Relaxed surfaces of Na4Pd2O (C2/c)

Miller indices refer to the conventional cell with roughly a = 7.7 Å, b = 30.1 Å, c = 5.5 Å, beta = 135.0°. A slab's termination, or an adsorbate's site, needn't be the most stable one. Unless it was free, the lattice is the bulk crystal's, which may come from another functional.

A (010) slab (16 Na, 4 O and 8 Pd atoms), relaxed in PBEsol:
28
Lattice="5.4383 0 0 -0.0091 5.4386 0 0 0 29.391" pbc="T T F"
Na 4.079 0 7.436
Na 1.355 2.719 7.431
Pd 0.376 0.989 9.473
Pd 3.091 1.729 9.516
Pd 5.057 3.709 9.516
Pd 2.334 4.449 9.473
Na 4.079 0 11.665
Na 1.355 2.719 11.662
Na 1.36 0 12.022
Na 4.074 2.719 12.046
O 0 1.357 13.307
O 2.71 4.081 13.307
Na 4.079 0 14.587
Na 1.355 2.719 14.58
Na 1.36 0 14.804
Na 4.074 2.719 14.811
O 2.719 1.357 16.084
O 5.429 4.081 16.084
Na 1.355 2.719 17.345
Na 4.079 0 17.369
Na 1.36 0 17.726
Na 4.074 2.719 17.729
Pd 3.095 0.989 19.918
Pd 0.372 1.729 19.875
Pd 2.338 3.709 19.875
Pd 5.053 4.449 19.918
Na 1.36 0 21.955
Na 4.074 2.719 21.96

A (041) slab (48 Na, 12 O and 24 Pd atoms), relaxed in PBEsol with the first 30 atoms held:
84
Lattice="7.6847 0 0 -3.8419 16.941 0 0 0 24.6103" pbc="T T F"
Pd 0.962 16.459 10.343
Pd 2.882 10.974 10.839
Na -0.96 8.052 10.942
Na 2.882 8.067 10.949
Pd -2.882 16.001 11.242
Na -2.881 13.04 11.326
Na 0.961 13.048 11.33
Na 0.961 4.908 11.499
Na 4.804 4.903 11.496
Na 2.882 1.244 11.79
Na 6.725 1.248 11.792
O -0.96 6.047 12.082
O 2.882 6.049 12.077
Pd 0.46 10.296 12.085
Pd 5.305 10.295 12.088
O 0.961 2.695 12.533
O 4.804 2.697 12.528
Pd -0.458 15.389 12.526
Pd 2.381 15.39 12.523
Na 0.961 7.5 12.821
Na 4.804 7.496 12.819
Na 2.882 3.836 13.112
Na 6.725 3.841 13.114
Na -0.96 12.637 13.28
Na 2.882 12.645 13.284
Pd 2.883 9.684 13.368
Na 0.961 0.677 13.661
Na 4.803 0.692 13.669
Pd -2.88 14.711 13.772
Pd -0.961 9.225 14.267
Na 0.983 14.623 7.202
Na -0.945 9.745 7.294
Na 2.87 9.905 7.329
Na -2.711 15.334 7.324
Pd -1.032 12.495 7.704
Na 0.969 6.656 7.909
Na 4.795 6.664 7.923
Pd 4.806 0.515 7.998
Na 2.919 3.298 8.013
Na 6.682 3.296 8.008
O -0.958 7.828 8.596
O 2.879 7.863 8.597
Pd 1.393 11.966 8.78
Pd 4.272 11.987 8.773
O 0.963 4.496 8.976
O 4.8 4.505 9.005
Pd 2.395 0.208 9.208
Pd 7.229 0.185 9.188
Na 0.961 9.19 9.295
Na 4.798 9.206 9.284
Na -0.957 5.626 9.627
Na 2.878 5.632 9.637
Na 2.895 14.418 9.605
Na -0.94 14.435 9.677
Na 0.958 2.523 10.127
Na 4.799 2.475 10.108
Pd -0.984 11.338 10.054
Na 2.885 6.221 14.484
Na -0.956 6.269 14.502
Pd 0.985 14.347 14.556
Na 0.942 11.25 14.934
Na 0.965 3.112 14.973
Na 4.8 3.118 14.983
Na 4.791 11.267 15.005
Na -0.959 16.495 15.315
Na 2.888 16.478 15.327
Pd 1.449 8.536 15.402
Pd 4.299 8.559 15.423
O -0.957 4.239 15.605
O 2.881 4.248 15.634
Pd -1.392 13.719 15.83
Pd 3.414 13.698 15.837
O 0.965 0.881 16.013
O 4.802 0.916 16.014
Na 0.925 5.445 16.597
Na 4.846 5.448 16.602
Pd -0.963 8.229 16.612
Na 2.875 2.088 16.702
Na 6.733 2.08 16.688
Pd 1.033 13.19 16.907
Na 2.713 10.35 17.286
Na -2.869 15.78 17.281
Na 0.947 15.94 17.316
Na -0.982 11.062 17.409

A (22-1) slab (48 Na, 12 O and 24 Pd atoms), relaxed in PBEsol with the first 28 atoms held:
84
Lattice="7.6975 0 0 -0.0002 15.5727 0 0 0 25.3446" pbc="T T F"
Pd 4.81 3.708 11.134
Na 2.887 5.875 11.168
Na 6.736 5.867 11.165
Na 0.962 13.811 11.206
Na 4.811 13.806 11.204
O 2.884 15.261 11.575
O 6.738 15.261 11.575
Pd 0.458 8.386 11.806
Pd 5.316 8.386 11.808
Na 0.963 0.934 11.892
Na 4.811 0.917 11.888
Na 6.736 10.847 12.433
Na 2.887 10.863 12.438
Pd 2.382 3.395 12.518
Pd 7.24 3.394 12.519
O 0.96 12.092 12.75
O 4.814 12.092 12.751
Na 2.887 13.547 13.121
Na 6.736 13.542 13.12
Na 0.963 5.914 13.16
Na 4.811 5.905 13.158
Pd 2.889 8.072 13.192
Na 2.887 0.794 13.839
Na 6.736 0.79 13.838
Pd 4.813 3.008 13.885
Pd 6.734 7.824 14.164
Na 0.963 10.038 14.21
Na 4.811 10.042 14.211
Na 6.82 8.239 6.898
Na 2.78 6.905 7.019
Na 0.968 1.834 7.391
Na 4.812 1.965 7.442
Na 0.959 14.758 7.431
Na 4.815 14.809 7.425
O 2.889 0.482 7.801
O 6.737 0.483 7.801
Pd 0.958 4.592 7.803
Na 2.886 11.874 8.096
Na 6.735 11.794 8.188
Pd 4.253 9.188 8.427
Pd 1.509 9.219 8.486
Pd 6.263 4.233 8.977
Pd 3.37 4.282 8.954
O 0.963 13.021 8.988
O 4.809 13.022 8.984
Na 4.93 6.688 9.16
Na 0.834 6.776 9.329
Na 2.89 14.381 9.366
Na 6.731 14.366 9.358
Pd 6.707 9.047 9.603
Na 2.88 1.589 9.801
Na 6.752 1.564 9.811
Pd 0.972 3.874 10.292
Na 0.976 11.186 10.378
Na 4.782 11.174 10.358
Pd 2.915 8.664 10.624
Pd 0.976 2.807 14.641
Na 0.968 12.935 14.976
Na 4.815 12.911 14.972
Na 6.898 5.017 15.245
Pd 4.343 7.543 15.338
O 2.889 14.266 15.335
O 6.742 14.269 15.338
Na 2.759 5.054 15.357
Pd 1.347 7.532 15.549
Na 0.976 0.01 16.111
Pd 3.41 2.543 16.089
Pd 6.219 2.548 16.089
Na 4.808 15.466 16.086
Na 2.912 9.964 16.24
Na 6.744 10.071 16.174
O 0.979 11.179 16.566
O 4.824 11.211 16.591
Pd 6.562 7.356 16.773
Na 2.884 12.6 16.984
Na 6.754 12.644 17.006
Pd 0.96 2.871 17.197
Na 4.871 4.872 17.615
Pd 3.11 7.261 17.564
Na 0.947 9.229 18.041
Na 0.84 5.591 18.119
Na 4.879 9.421 18.149
Na 6.637 1.882 18.824
Na 3.006 1.999 18.854
